Relaxed point defects in CaSc2Pt3 (P4/mmm)

Each is one defect in a periodic cell, named by the atoms that it adds and removes. Nearby atoms may have rearranged, and its site needn't be the most stable one. Unless it was free, the lattice is the bulk crystal's, which may come from another functional.

One interstitial He atom (Ca8HePt24Sc16), relaxed in r2SCAN with the lattice free:
49
Lattice="-6.7279 -6.6271 0 -6.7279 6.6271 0 6.7279 0 -10.2529" pbc="T T T"
Ca -3.36 -3.323 -10.234
Ca -0.004 -3.304 -10.234
Ca 0.067 0 -10.236
Ca 3.297 0 -10.236
Ca -3.36 3.323 -10.234
Ca -0.004 3.304 -10.234
He -5.046 0 -9.885
Pt -1.673 -4.981 -8.19
Pt -1.691 -1.646 -8.19
Pt 1.682 -1.644 -8.181
Pt -1.691 1.646 -8.19
Pt 1.682 1.644 -8.181
Pt -1.673 4.981 -8.19
Pt -5.046 -1.822 -8.082
Pt -5.046 1.822 -8.082
Sc -6.704 0 -6.767
Sc -3.388 0 -6.767
Sc -0.015 0 -6.757
Sc 3.379 0 -6.757
Sc -3.342 -3.342 -6.723
Sc -0.022 -3.285 -6.723
Sc -3.342 3.342 -6.723
Sc -0.022 3.285 -6.723
Pt -5.046 -1.667 -5.095
Pt -8.375 -1.633 -5.11
Pt -1.717 -1.633 -5.11
Pt 1.682 -1.631 -5.117
Pt -8.375 1.633 -5.11
Pt -1.717 1.633 -5.11
Pt 1.682 1.631 -5.117
Pt -5.046 1.667 -5.095
Sc -6.726 -3.332 -3.482
Sc -3.366 -3.332 -3.482
Sc -10.078 0 -3.482
Sc -6.702 0 -3.473
Sc -3.39 0 -3.473
Sc -0.014 0 -3.482
Sc -6.726 3.332 -3.482
Sc -3.366 3.332 -3.482
Pt -5.046 -4.971 -2.065
Pt -8.368 -1.672 -2.055
Pt -1.724 -1.672 -2.055
Pt -8.368 1.672 -2.055
Pt -1.724 1.672 -2.055
Pt -5.046 4.971 -2.065
Pt -5.046 -1.689 -2.035
Pt -5.046 1.689 -2.035
Ca -9.851 0 -0.083
Ca -0.241 0 -0.083
